Relaxed point defects in SrRh2B2 (Fddd)

Each is one defect in a periodic cell, named by the atoms that it adds and removes. Nearby atoms may have rearranged, and its site needn't be the most stable one. Unless it was free, the lattice is the bulk crystal's, which may come from another functional.

One interstitial H atom (B16HRh16Sr8), relaxed in r2SCAN with the lattice free:
41
Lattice="6.0269 -4.702 -5.3129 6.0288 4.7146 -5.3222 6.0488 4.7043 5.3359" pbc="T T T"
Rh 9.783 1.193 -7.947
B 8.185 1.962 -6.711
Sr 8.292 -1.179 -6.645
B 11.381 0.405 -6.639
B 14.332 1.912 -6.636
H 10.235 1.174 -6.342
Rh 6.785 1.171 -5.385
Rh 12.835 1.178 -5.349
Rh 8.298 3.529 -5.263
Rh 14.332 3.527 -5.251
Sr 6.788 -3.533 -3.996
B 6.781 -0.453 -3.986
B 6.801 2.784 -3.989
B 12.831 2.799 -3.967
B 15.849 4.25 -3.995
B 9.806 4.26 -3.985
Sr 9.795 1.175 -3.891
Rh 8.288 -1.186 -2.708
Rh 5.279 3.533 -2.727
Rh 11.317 3.531 -2.707
Rh 6.784 1.171 -2.601
Rh 12.826 1.183 -2.575
Rh 9.808 5.88 -2.597
Sr 5.29 -1.168 -1.324
B 2.264 0.444 -1.328
B 8.288 0.433 -1.314
B 5.277 1.906 -1.329
B 11.313 1.908 -1.307
Sr 8.292 3.534 -1.324
B 11.314 5.143 -1.319
Sr 11.321 8.228 -1.32
Rh 3.774 1.166 -0.056
Rh 9.799 1.173 -0.033
Rh 5.286 3.511 0.075
Rh 11.316 3.528 0.074
Sr 6.791 1.165 1.33
B 3.773 2.78 1.337
B 9.793 2.811 1.324
B 6.789 4.265 1.347
Sr 9.819 5.883 1.336
Rh 8.296 3.543 2.606

One interstitial O atom (B32ORh32Sr16), relaxed in r2SCAN with the lattice free:
81
Lattice="6.0343 9.3962 0.0019 -0.0283 18.8105 0.0432 12.049 9.4109 10.6629" pbc="T T T"
Rh 5.296 12.929 0.042
Rh 2.258 8.246 0.062
Rh 2.233 17.671 0.079
Rh 5.267 22.354 0.08
Sr 3.777 5.9 1.321
B 3.776 8.958 1.33
Sr 6.788 10.58 1.348
B 3.811 12.176 1.316
B 6.799 13.675 1.32
Sr 3.778 15.305 1.281
B 6.76 16.908 1.326
Sr 6.759 19.978 1.335
B 6.827 23.048 1.293
B 6.771 26.298 1.347
B 3.733 18.397 1.362
B 3.75 21.623 1.367
Rh 5.288 8.196 2.621
Rh 8.297 12.952 2.608
Rh 5.249 17.654 2.615
Rh 8.342 22.273 2.573
Rh 6.888 24.627 2.6
Rh 3.779 10.556 2.713
Rh 6.755 15.295 2.708
Rh 3.735 20.006 2.758
B 8.524 23.858 3.863
B 5.275 9.851 3.996
B 8.286 11.334 3.997
Sr 5.268 12.946 3.997
B 8.235 14.571 4.008
B 5.268 16.043 4.003
Sr 8.263 17.647 3.995
B 5.244 19.271 4.014
B 8.287 20.709 3.993
Sr 5.252 22.386 4.051
Sr 8.222 27.007 4.055
B 5.235 6.675 4.183
O 6.224 5.795 4.515
Rh 6.771 10.602 5.274
Rh 9.636 15.325 5.347
Rh 6.762 20.011 5.273
Rh 9.792 24.698 5.278
Rh 8.251 12.942 5.396
Rh 8.286 22.34 5.386
Rh 11.276 27.06 5.401
Rh 11.228 17.735 5.473
Sr 9.791 10.603 6.639
B 9.733 13.701 6.688
B 9.729 16.947 6.717
B 12.785 18.406 6.687
Sr 9.757 20.035 6.687
B 12.778 21.615 6.667
B 9.745 23.103 6.688
Sr 12.781 24.714 6.683
B 9.773 26.335 6.69
B 12.778 27.805 6.678
B 12.791 31.026 6.674
Sr 12.827 15.291 6.817
Rh 11.284 12.957 7.916
Rh 14.321 17.67 7.934
Rh 11.27 22.365 7.951
Rh 14.274 27.077 7.97
Rh 9.761 15.319 8.094
Rh 12.79 20.013 8.067
Rh 9.764 24.722 8.07
Rh 12.779 29.424 8.067
B 11.305 11.34 9.307
B 11.282 14.567 9.335
B 14.333 16.053 9.336
Sr 11.276 17.681 9.343
B 14.308 19.272 9.332
B 11.275 20.757 9.348
Sr 14.307 22.337 9.329
B 11.28 23.987 9.336
B 14.28 25.46 9.337
Sr 11.273 27.071 9.355
B 14.284 28.694 9.355
Sr 14.293 31.757 9.376
Rh 12.805 15.307 10.59
Rh 15.835 19.988 10.589
Rh 12.797 24.712 10.581
Rh 15.797 29.423 10.632

One interstitial F atom (B32FRh32Sr16), relaxed in r2SCAN with the lattice free:
81
Lattice="6.0075 9.4045 0.0102 -0.0455 18.8382 0.0284 12.0307 9.4057 10.689" pbc="T T T"
Rh 2.226 8.239 0.049
Rh 5.211 12.968 0.02
Rh 2.231 17.607 0.041
Rh 5.206 22.347 0.065
Sr 6.778 10.454 1.097
Sr 3.728 5.863 1.336
B 3.719 9.003 1.342
B 3.63 12.228 1.269
B 6.78 13.736 1.257
B 6.724 16.914 1.329
B 3.728 18.374 1.326
B 3.683 21.631 1.337
B 6.709 23.083 1.338
B 6.707 26.294 1.336
Sr 3.714 15.287 1.355
Sr 6.749 19.996 1.362
Rh 5.24 8.223 2.604
Rh 8.223 12.902 2.577
Rh 5.226 17.65 2.615
Rh 8.209 22.357 2.625
Rh 3.739 10.611 2.743
F 5.978 11.757 2.66
Rh 6.721 15.29 2.715
Rh 3.708 19.994 2.723
Rh 6.69 24.7 2.733
B 5.238 6.598 3.99
B 8.331 11.285 4.049
B 8.241 14.51 3.977
B 5.208 16.057 4.012
Sr 8.233 17.65 3.984
B 5.208 19.268 4.01
B 8.234 20.719 4.011
Sr 5.166 22.356 3.986
B 8.188 23.976 4.022
Sr 8.202 27.063 3.992
B 5.182 9.775 4.062
Sr 5.184 13.06 4.225
Rh 6.748 10.545 5.298
Rh 9.734 15.273 5.271
Rh 6.711 20.004 5.283
Rh 9.684 24.744 5.307
Rh 8.234 12.912 5.387
Rh 11.248 17.601 5.416
Rh 8.196 22.363 5.406
Rh 11.218 27.062 5.414
Sr 9.76 10.57 6.675
B 9.739 13.664 6.658
Sr 12.754 15.269 6.68
B 9.72 16.894 6.66
B 12.771 18.37 6.671
Sr 9.723 19.995 6.672
B 12.727 21.593 6.675
B 9.673 23.11 6.712
Sr 12.738 24.708 6.688
B 9.707 26.346 6.693
B 12.729 27.796 6.681
B 12.711 31.016 6.684
Rh 11.253 12.923 7.92
Rh 14.257 17.639 7.957
Rh 11.218 22.353 7.953
Rh 14.235 27.039 7.95
Rh 9.735 15.28 8.051
Rh 12.738 19.995 8.087
Rh 9.711 24.717 8.086
Rh 12.728 29.403 8.084
B 11.265 11.326 9.333
B 11.222 14.548 9.336
B 14.271 16.024 9.347
Sr 11.238 17.649 9.328
Sr 14.232 22.347 9.332
B 14.239 25.411 9.343
Sr 11.208 27.049 9.349
B 14.273 28.647 9.325
B 14.253 19.254 9.35
B 11.235 20.74 9.352
B 11.217 23.961 9.356
Sr 14.224 31.761 9.364
Rh 12.744 15.317 10.593
Rh 15.757 20.006 10.622
Rh 12.728 24.694 10.623
Rh 15.751 29.393 10.631

One interstitial N atom (B32NRh32Sr16), relaxed in r2SCAN with the lattice free:
81
Lattice="5.9928 9.3936 0 -0.0411 18.8134 0 12.0062 9.3804 10.7233" pbc="T T T"
Rh 2.26 8.211 0.025
Rh 5.245 12.928 0.025
Rh 2.235 17.625 0.078
Rh 5.229 22.328 0.078
B 3.809 8.922 1.226
B 3.696 12.217 1.226
Sr 6.731 10.552 1.347
B 6.745 13.652 1.331
B 6.753 16.881 1.331
Sr 6.766 19.981 1.347
Sr 3.769 5.875 1.369
Sr 3.735 15.264 1.369
B 3.752 18.364 1.352
B 3.712 21.589 1.352
B 6.739 23.063 1.352
B 6.718 26.284 1.352
Rh 3.752 10.57 2.402
Rh 5.267 8.214 2.624
Rh 8.237 12.902 2.631
Rh 5.261 17.631 2.631
Rh 8.231 22.319 2.624
Rh 6.749 15.266 2.731
Rh 6.728 24.673 2.749
Rh 3.732 19.976 2.75
B 5.264 6.615 4.027
B 8.243 11.287 4.03
Sr 5.207 12.881 4.018
B 8.236 14.519 4.023
B 5.262 16.014 4.023
Sr 8.291 17.652 4.018
B 5.254 19.246 4.03
Sr 5.243 22.321 4.035
B 8.234 23.918 4.027
Sr 8.213 27.026 4.035
B 4.981 9.868 4.243
B 8.517 20.665 4.243
N 9.745 19.963 4.454
Rh 6.76 10.56 5.331
Rh 9.742 15.244 5.297
Rh 6.737 19.973 5.331
Rh 9.748 24.683 5.297
Rh 8.246 12.903 5.417
Rh 11.245 27.023 5.417
Rh 11.251 17.556 5.475
Rh 8.239 22.37 5.475
Sr 9.766 10.557 6.699
B 9.755 13.641 6.689
Sr 12.762 15.253 6.721
B 9.736 16.846 6.712
B 12.75 18.332 6.706
B 12.749 21.558 6.703
B 9.754 23.081 6.712
Sr 12.742 24.66 6.674
B 9.736 26.285 6.689
B 12.734 27.762 6.703
B 12.733 30.988 6.706
Sr 9.745 19.963 6.929
Rh 11.268 12.914 7.967
Rh 14.256 17.593 7.967
Rh 11.257 22.325 8.002
Rh 14.227 26.995 8.002
Rh 9.745 15.252 8.099
Rh 12.735 19.948 8.107
Rh 9.746 24.674 8.099
Rh 12.748 29.372 8.107
B 11.272 11.299 9.334
B 14.252 19.208 9.334
B 11.257 14.524 9.378
B 14.267 15.983 9.378
Sr 11.245 17.592 9.409
B 11.263 20.706 9.419
Sr 14.229 22.326 9.355
B 11.235 23.928 9.403
B 14.248 25.392 9.403
Sr 11.254 26.994 9.355
B 14.22 28.614 9.419
Sr 14.238 31.728 9.409
Rh 15.759 19.95 10.512
Rh 12.762 15.253 10.664
Rh 12.742 24.66 10.681
Rh 15.738 29.357 10.685

One interstitial Cl atom (B32ClRh32Sr16), relaxed in r2SCAN with the lattice free:
81
Lattice="6.0328 9.415 0 -0.0203 18.8429 -0.0004 -12.0753 -9.4087 10.7481" pbc="T T T"
Rh 2.244 17.69 0.046
Rh 5.277 22.371 0.046
Rh 2.247 8.269 0.057
Rh 5.294 12.949 0.057
B 0.781 4.289 1.334
B 0.727 7.513 1.334
B 3.739 9.006 1.325
Sr 0.728 10.597 1.342
B 3.802 12.212 1.325
B 0.762 13.678 1.286
Sr 3.781 15.343 1.294
B 0.726 16.968 1.286
Sr 0.761 20.049 1.341
Sr 3.739 24.718 1.293
B 3.747 18.419 1.355
B 3.774 21.641 1.355
Rh 0.742 15.324 2.545
Rh -0.767 8.261 2.63
Rh 2.287 12.938 2.581
Rh -0.8 17.709 2.58
Rh 2.255 22.384 2.63
Rh -2.262 1.194 2.719
Rh 0.754 5.901 2.737
Rh -2.272 10.615 2.753
B -3.383 5.002 3.882
B -1.161 16.228 3.879
Sr -3.796 -1.146 4.021
B -3.762 1.931 4.02
Sr -0.728 3.534 4.021
B -0.715 6.65 4.039
B -0.755 9.879 4.026
B -3.788 11.352 4.026
B -3.829 14.58 4.038
B -0.781 19.3 4.02
Sr -3.766 8.259 4.051
Sr -0.777 12.972 4.052
Cl -5.285 5.908 4.816
Rh -5.278 1.213 5.313
Rh -2.186 5.896 5.323
Rh -5.299 10.603 5.312
Rh -2.357 15.335 5.322
Rh -3.741 3.534 5.447
Rh -0.743 8.276 5.431
Rh -3.801 12.955 5.43
Rh -0.802 17.695 5.445
B -5.273 -0.403 6.712
B -5.28 2.805 6.73
B -2.255 4.281 6.745
B -2.224 7.532 6.735
B -5.297 9.01 6.729
Sr -2.272 10.615 6.712
B -5.303 12.218 6.711
B -2.319 13.698 6.734
Sr -5.298 15.329 6.712
B -2.287 16.948 6.744
Sr -2.282 20.037 6.672
Sr -5.289 5.908 7.357
Rh -6.825 3.531 8.007
Rh -3.751 8.284 8.007
Rh -6.8 12.961 8.002
Rh -3.796 17.697 8.002
Rh -8.273 -3.504 8.117
Rh -5.278 1.202 8.114
Rh -8.336 5.904 8.117
Rh -5.299 10.613 8.114
Sr -9.772 -5.911 9.439
Sr -6.785 -1.142 9.406
B -9.828 0.474 9.405
B -6.782 1.927 9.405
Sr -9.824 3.542 9.406
B -9.844 6.664 9.378
Sr -6.837 8.311 9.439
B -9.822 9.889 9.401
B -6.808 11.354 9.401
B -6.785 14.579 9.378
B -9.722 -2.746 9.483
B -6.888 5.146 9.483
Rh -11.331 5.914 10.634
Rh -11.321 -3.507 10.696
Rh -8.305 1.2 10.673
Rh -8.315 10.622 10.701
